Relaxed crystal structures

CaCuO3 (Pm-3m), relaxed in PBEsol:
{"group": "Pm-3m", "cell": {"a": 3.745}, "sites": [["Ca", "1b", 0.5, 0.5, 0.5], ["Cu", "1a", 0, 0, 0], ["O", "3d", 0.5, 0, 0]]}

LiCuPdO2 (Cmcm), relaxed in r2SCAN:
{"group": "Cmcm", "cell": {"a": 3.915, "b": 13.086, "c": 3.924}, "sites": [["Cu", "4c", 0, 0.9084, 0.25], ["O", "4c", 0, 0.0965, 0.25], ["Pd", "4c", 0, 0.2511, 0.25], ["O", "4c", 0, 0.4076, 0.25], ["Li", "4c", 0, 0.5709, 0.25]]}

LiCuPtO2 (Cmcm), relaxed in r2SCAN:
{"group": "Cmcm", "cell": {"a": 3.92, "b": 13.217, "c": 3.928}, "sites": [["Cu", "4c", 0, 0.9107, 0.25], ["O", "4c", 0, 0.098, 0.25], ["Pt", "4c", 0, 0.2515, 0.25], ["O", "4c", 0, 0.4067, 0.25], ["Li", "4c", 0, 0.5742, 0.25]]}
